Relaxed structures from a DFT study of CN adsorbed on N-terminated ε-TaN(10-11)

They can include metastable forms and reference structures, such as a clean host or a free molecule. Learned potentials proposed many of the starting structures, and made any amorphous part.

A slab (CN49Ta48), relaxed in rev-vdW-DF2 with the first 56 atoms held:
98
Lattice="10.7408 0 0 0 10.4199 0 0 0 22.5" pbc="T T F"
N 3.712 1.023 6
N 9.083 3.628 6
N 3.712 6.233 6
N 9.083 8.838 6
Ta 5.541 0 6.553
Ta 0.17 2.605 6.553
Ta 5.541 5.21 6.553
Ta 0.17 7.815 6.553
Ta 2.224 0 6.961
N 7.594 0.559 6.961
Ta 7.594 2.605 6.961
N 2.224 3.164 6.961
Ta 2.224 5.21 6.961
N 7.594 5.769 6.961
Ta 7.594 7.815 6.961
N 2.224 8.374 6.961
Ta 9.648 0 7.369
Ta 4.277 2.605 7.369
Ta 9.648 5.21 7.369
Ta 4.277 7.815 7.369
N 0.735 1.023 7.922
N 6.106 3.628 7.922
N 0.735 6.233 7.922
N 6.106 8.838 7.922
N 5.292 1.023 8.447
N 10.662 3.628 8.447
N 5.292 6.233 8.447
N 10.662 8.838 8.447
Ta 7.12 0 9
Ta 1.75 2.605 9
Ta 7.12 5.21 9
Ta 1.75 7.815 9
Ta 3.803 0 9.408
N 9.174 0.559 9.408
Ta 9.174 2.605 9.408
N 3.803 3.164 9.408
Ta 3.803 5.21 9.408
N 9.174 5.769 9.408
Ta 9.174 7.815 9.408
N 3.803 8.374 9.408
Ta 0.486 0 9.816
Ta 5.857 2.605 9.816
Ta 0.486 5.21 9.816
Ta 5.857 7.815 9.816
N 2.315 1.023 10.369
N 7.685 3.628 10.369
N 2.315 6.233 10.369
N 7.685 8.838 10.369
N 6.872 1.023 10.894
N 1.501 3.628 10.894
N 6.872 6.233 10.894
N 1.501 8.838 10.894
Ta 8.7 0 11.447
Ta 3.33 2.605 11.447
Ta 8.7 5.21 11.447
Ta 3.33 7.815 11.447
Ta 0.027 2.582 11.844
Ta 5.386 5.197 11.842
N 0.008 0.542 11.853
N 5.382 3.154 11.853
N 0.006 5.762 11.867
Ta 0.011 7.809 11.865
N 5.384 8.373 11.86
Ta 5.389 10.414 11.851
Ta 7.444 2.593 12.273
Ta 2.062 5.215 12.273
Ta 7.438 7.831 12.271
Ta 2.067 10.41 12.257
N 3.895 1.022 12.795
N 9.302 3.627 12.808
N 3.915 6.232 12.798
N 9.254 8.85 12.808
N 3.049 3.619 13.329
N 8.403 6.212 13.287
N 3.052 8.816 13.322
N 8.442 1.019 13.403
Ta 4.958 2.631 13.926
Ta 4.994 7.84 13.944
Ta 10.353 10.388 13.926
Ta 10.355 5.213 13.953
Ta 1.533 2.553 14.234
Ta 6.847 0.02 14.261
N 1.625 0.526 14.318
N 6.941 3.161 14.295
Ta 6.887 5.202 14.305
N 1.639 5.827 14.327
Ta 1.505 7.83 14.267
N 6.99 8.433 14.317
Ta 3.721 0.022 14.594
Ta 3.743 5.258 14.603
Ta 9.031 2.807 14.681
Ta 9.052 7.747 14.655
N 0.157 3.553 15.122
N 10.737 8.758 15.15
N 5.349 0.986 15.16
N 5.365 6.199 15.173
C 8.688 4.757 15.639
N 8.94 6.011 15.788

A slab (CN49Ta48), relaxed in rev-vdW-DF2 with the first 56 atoms held:
98
Lattice="10.7408 0 0 0 10.4199 0 0 0 22.5" pbc="T T F"
N 3.712 1.023 6
N 9.083 3.628 6
N 3.712 6.233 6
N 9.083 8.838 6
Ta 5.541 0 6.553
Ta 0.17 2.605 6.553
Ta 5.541 5.21 6.553
Ta 0.17 7.815 6.553
Ta 2.224 0 6.961
N 7.594 0.559 6.961
Ta 7.594 2.605 6.961
N 2.224 3.164 6.961
Ta 2.224 5.21 6.961
N 7.594 5.769 6.961
Ta 7.594 7.815 6.961
N 2.224 8.374 6.961
Ta 9.648 0 7.369
Ta 4.277 2.605 7.369
Ta 9.648 5.21 7.369
Ta 4.277 7.815 7.369
N 0.735 1.023 7.922
N 6.106 3.628 7.922
N 0.735 6.233 7.922
N 6.106 8.838 7.922
N 5.292 1.023 8.447
N 10.662 3.628 8.447
N 5.292 6.233 8.447
N 10.662 8.838 8.447
Ta 7.12 0 9
Ta 1.75 2.605 9
Ta 7.12 5.21 9
Ta 1.75 7.815 9
Ta 3.803 0 9.408
N 9.174 0.559 9.408
Ta 9.174 2.605 9.408
N 3.803 3.164 9.408
Ta 3.803 5.21 9.408
N 9.174 5.769 9.408
Ta 9.174 7.815 9.408
N 3.803 8.374 9.408
Ta 0.486 0 9.816
Ta 5.857 2.605 9.816
Ta 0.486 5.21 9.816
Ta 5.857 7.815 9.816
N 2.315 1.023 10.369
N 7.685 3.628 10.369
N 2.315 6.233 10.369
N 7.685 8.838 10.369
N 6.872 1.023 10.894
N 1.501 3.628 10.894
N 6.872 6.233 10.894
N 1.501 8.838 10.894
Ta 8.7 0 11.447
Ta 3.33 2.605 11.447
Ta 8.7 5.21 11.447
Ta 3.33 7.815 11.447
Ta 0.017 2.601 11.85
Ta 5.4 5.181 11.843
Ta 0.014 7.811 11.847
N 0.014 0.56 11.857
N 5.379 3.142 11.854
N 0.014 5.766 11.856
N 5.376 8.365 11.874
Ta 5.378 10.414 11.867
Ta 2.067 0.013 12.277
Ta 7.436 2.594 12.257
Ta 2.072 5.204 12.274
Ta 7.431 7.819 12.272
N 3.884 1.036 12.801
N 9.266 3.631 12.798
N 3.935 6.226 12.807
N 9.279 8.842 12.796
N 8.416 1.002 13.325
N 8.423 6.223 13.328
N 3.034 8.818 13.282
N 3.071 3.622 13.387
Ta 10.356 0.029 13.938
Ta 4.981 2.571 13.93
Ta 10.347 5.247 13.93
Ta 4.981 7.813 13.96
Ta 6.91 5.155 14.226
Ta 6.861 0.017 14.271
N 1.605 0.631 14.314
Ta 1.473 2.629 14.258
N 6.994 3.132 14.314
N 1.594 5.765 14.309
N 6.999 8.427 14.321
Ta 1.533 7.843 14.357
Ta 9.089 2.634 14.593
Ta 9.11 7.867 14.6
Ta 3.689 5.349 14.653
Ta 3.659 10.335 14.675
N 5.518 6.14 15.114
N 5.364 0.943 15.155
N 10.717 3.592 15.164
N 10.728 8.817 15.178
N 3.279 7.284 15.587
C 3.49 8.552 15.758

A slab (CN49Ta48), relaxed in rev-vdW-DF2 with the first 56 atoms held:
98
Lattice="10.7408 0 0 0 10.4199 0 0 0 22.5" pbc="T T F"
N 3.712 1.023 6
N 9.083 3.628 6
N 3.712 6.233 6
N 9.083 8.838 6
Ta 5.541 0 6.553
Ta 0.17 2.605 6.553
Ta 5.541 5.21 6.553
Ta 0.17 7.815 6.553
Ta 2.224 0 6.961
N 7.594 0.559 6.961
Ta 7.594 2.605 6.961
N 2.224 3.164 6.961
Ta 2.224 5.21 6.961
N 7.594 5.769 6.961
Ta 7.594 7.815 6.961
N 2.224 8.374 6.961
Ta 9.648 0 7.369
Ta 4.277 2.605 7.369
Ta 9.648 5.21 7.369
Ta 4.277 7.815 7.369
N 0.735 1.023 7.922
N 6.106 3.628 7.922
N 0.735 6.233 7.922
N 6.106 8.838 7.922
N 5.292 1.023 8.447
N 10.662 3.628 8.447
N 5.292 6.233 8.447
N 10.662 8.838 8.447
Ta 7.12 0 9
Ta 1.75 2.605 9
Ta 7.12 5.21 9
Ta 1.75 7.815 9
Ta 3.803 0 9.408
N 9.174 0.559 9.408
Ta 9.174 2.605 9.408
N 3.803 3.164 9.408
Ta 3.803 5.21 9.408
N 9.174 5.769 9.408
Ta 9.174 7.815 9.408
N 3.803 8.374 9.408
Ta 0.486 0 9.816
Ta 5.857 2.605 9.816
Ta 0.486 5.21 9.816
Ta 5.857 7.815 9.816
N 2.315 1.023 10.369
N 7.685 3.628 10.369
N 2.315 6.233 10.369
N 7.685 8.838 10.369
N 6.872 1.023 10.894
N 1.501 3.628 10.894
N 6.872 6.233 10.894
N 1.501 8.838 10.894
Ta 8.7 0 11.447
Ta 3.33 2.605 11.447
Ta 8.7 5.21 11.447
Ta 3.33 7.815 11.447
Ta 5.385 5.208 11.845
Ta 0.026 7.791 11.845
N 0.009 0.549 11.862
Ta 0.011 2.593 11.862
N 5.382 3.166 11.856
N 0.012 5.752 11.855
N 5.382 8.378 11.862
Ta 5.389 10.416 11.859
Ta 2.052 0 12.276
Ta 7.433 2.618 12.262
Ta 2.067 5.2 12.259
Ta 7.438 7.817 12.276
N 3.901 1.022 12.799
N 9.253 3.641 12.796
N 3.901 6.237 12.794
N 9.293 8.82 12.813
N 8.405 1.002 13.295
N 3.046 3.605 13.326
N 8.417 6.214 13.325
N 3.048 8.819 13.33
Ta 4.982 2.631 13.945
Ta 10.346 5.192 13.923
Ta 4.984 7.861 13.939
Ta 10.32 10.387 13.977
Ta 1.528 7.765 14.249
N 1.625 0.591 14.334
Ta 1.495 2.603 14.259
N 6.966 3.247 14.274
Ta 6.846 5.235 14.262
N 1.631 5.752 14.316
Ta 6.905 0.028 14.395
N 7.021 8.428 14.351
Ta 3.73 0.045 14.607
Ta 9.055 2.571 14.638
Ta 3.723 5.246 14.592
Ta 9.115 7.776 14.604
N 10.728 3.541 15.147
N 0.049 8.679 15.142
N 5.312 1.018 15.182
N 5.354 6.208 15.159
C 9.097 0.486 15.649
N 8.104 1.158 16.029

A slab (CN49Ta48), relaxed in rev-vdW-DF2 with the first 56 atoms held:
98
Lattice="10.7408 0 0 0 10.4199 0 0 0 22.5" pbc="T T F"
N 3.712 1.023 6
N 9.083 3.628 6
N 3.712 6.233 6
N 9.083 8.838 6
Ta 5.541 0 6.553
Ta 0.17 2.605 6.553
Ta 5.541 5.21 6.553
Ta 0.17 7.815 6.553
Ta 2.224 0 6.961
N 7.594 0.559 6.961
Ta 7.594 2.605 6.961
N 2.224 3.164 6.961
Ta 2.224 5.21 6.961
N 7.594 5.769 6.961
Ta 7.594 7.815 6.961
N 2.224 8.374 6.961
Ta 9.648 0 7.369
Ta 4.277 2.605 7.369
Ta 9.648 5.21 7.369
Ta 4.277 7.815 7.369
N 0.735 1.023 7.922
N 6.106 3.628 7.922
N 0.735 6.233 7.922
N 6.106 8.838 7.922
N 5.292 1.023 8.447
N 10.662 3.628 8.447
N 5.292 6.233 8.447
N 10.662 8.838 8.447
Ta 7.12 0 9
Ta 1.75 2.605 9
Ta 7.12 5.21 9
Ta 1.75 7.815 9
Ta 3.803 0 9.408
N 9.174 0.559 9.408
Ta 9.174 2.605 9.408
N 3.803 3.164 9.408
Ta 3.803 5.21 9.408
N 9.174 5.769 9.408
Ta 9.174 7.815 9.408
N 3.803 8.374 9.408
Ta 0.486 0 9.816
Ta 5.857 2.605 9.816
Ta 0.486 5.21 9.816
Ta 5.857 7.815 9.816
N 2.315 1.023 10.369
N 7.685 3.628 10.369
N 2.315 6.233 10.369
N 7.685 8.838 10.369
N 6.872 1.023 10.894
N 1.501 3.628 10.894
N 6.872 6.233 10.894
N 1.501 8.838 10.894
Ta 8.7 0 11.447
Ta 3.33 2.605 11.447
Ta 8.7 5.21 11.447
Ta 3.33 7.815 11.447
Ta 0.009 2.6 11.839
Ta 0.015 7.808 11.847
Ta 5.392 10.401 11.845
N 0.009 0.56 11.858
N 5.379 3.158 11.866
Ta 5.389 5.198 11.857
N 0.012 5.767 11.857
N 5.379 8.36 11.854
Ta 7.432 2.603 12.274
Ta 2.062 5.22 12.271
Ta 7.437 7.812 12.258
Ta 2.063 10.418 12.267
N 3.914 1.011 12.803
N 9.28 3.626 12.799
N 3.889 6.229 12.804
N 9.271 8.84 12.791
N 8.412 1.002 13.338
N 3.045 3.613 13.305
N 8.412 6.217 13.329
N 3.045 8.815 13.328
Ta 10.343 0.034 13.932
Ta 10.356 5.222 13.944
Ta 4.971 7.804 13.927
Ta 4.965 2.585 13.968
N 1.64 0.554 14.335
N 7.007 3.206 14.319
Ta 6.868 5.222 14.262
N 1.596 5.832 14.305
Ta 1.481 7.836 14.26
N 7 8.387 14.311
Ta 6.865 10.397 14.257
Ta 1.565 2.604 14.407
Ta 3.695 0.011 14.606
Ta 9.114 2.651 14.608
Ta 9.084 7.857 14.593
Ta 3.647 5.194 14.653
N 5.376 6.183 15.124
N 5.38 0.91 15.154
N 10.717 3.61 15.194
N 10.724 8.796 15.161
C 3.203 3.018 15.683
N 4.359 3.554 15.814

A slab (CN49Ta48), relaxed in rev-vdW-DF2 with the first 56 atoms held:
98
Lattice="10.7408 0 0 0 10.4199 0 0 0 22.5" pbc="T T F"
N 3.712 1.023 6
N 9.083 3.628 6
N 3.712 6.233 6
N 9.083 8.838 6
Ta 5.541 0 6.553
Ta 0.17 2.605 6.553
Ta 5.541 5.21 6.553
Ta 0.17 7.815 6.553
Ta 2.224 0 6.961
N 7.594 0.559 6.961
Ta 7.594 2.605 6.961
N 2.224 3.164 6.961
Ta 2.224 5.21 6.961
N 7.594 5.769 6.961
Ta 7.594 7.815 6.961
N 2.224 8.374 6.961
Ta 9.648 0 7.369
Ta 4.277 2.605 7.369
Ta 9.648 5.21 7.369
Ta 4.277 7.815 7.369
N 0.735 1.023 7.922
N 6.106 3.628 7.922
N 0.735 6.233 7.922
N 6.106 8.838 7.922
N 5.292 1.023 8.447
N 10.662 3.628 8.447
N 5.292 6.233 8.447
N 10.662 8.838 8.447
Ta 7.12 0 9
Ta 1.75 2.605 9
Ta 7.12 5.21 9
Ta 1.75 7.815 9
Ta 3.803 0 9.408
N 9.174 0.559 9.408
Ta 9.174 2.605 9.408
N 3.803 3.164 9.408
Ta 3.803 5.21 9.408
N 9.174 5.769 9.408
Ta 9.174 7.815 9.408
N 3.803 8.374 9.408
Ta 0.486 0 9.816
Ta 5.857 2.605 9.816
Ta 0.486 5.21 9.816
Ta 5.857 7.815 9.816
N 2.315 1.023 10.369
N 7.685 3.628 10.369
N 2.315 6.233 10.369
N 7.685 8.838 10.369
N 6.872 1.023 10.894
N 1.501 3.628 10.894
N 6.872 6.233 10.894
N 1.501 8.838 10.894
Ta 8.7 0 11.447
Ta 3.33 2.605 11.447
Ta 8.7 5.21 11.447
Ta 3.33 7.815 11.447
Ta 0.026 2.581 11.845
Ta 5.385 10.418 11.845
N 0.012 0.542 11.855
N 5.382 3.168 11.863
Ta 5.39 5.206 11.859
N 0.009 5.759 11.862
Ta 0.011 7.803 11.862
N 5.382 8.376 11.856
Ta 7.438 2.607 12.276
Ta 2.052 5.21 12.277
Ta 7.433 7.828 12.262
Ta 2.067 10.409 12.259
N 3.901 1.027 12.794
N 9.293 3.611 12.813
N 3.901 6.232 12.799
N 9.252 8.851 12.796
N 8.418 1.004 13.325
N 3.048 3.609 13.33
N 8.405 6.211 13.295
N 3.046 8.815 13.326
Ta 4.984 2.651 13.939
Ta 4.982 7.841 13.945
Ta 10.346 10.402 13.923
Ta 10.32 5.177 13.978
Ta 1.528 2.554 14.249
Ta 6.846 0.026 14.262
N 1.631 0.542 14.316
N 1.625 5.802 14.334
Ta 1.495 7.813 14.259
N 6.966 8.458 14.274
N 7.021 3.218 14.351
Ta 6.906 5.238 14.395
Ta 3.723 0.036 14.592
Ta 9.116 2.566 14.604
Ta 3.73 5.255 14.607
Ta 9.054 7.78 14.638
N 0.049 3.469 15.142
N 10.727 8.752 15.147
N 5.354 0.998 15.16
N 5.312 6.228 15.183
C 9.097 5.696 15.649
N 8.104 6.368 16.029
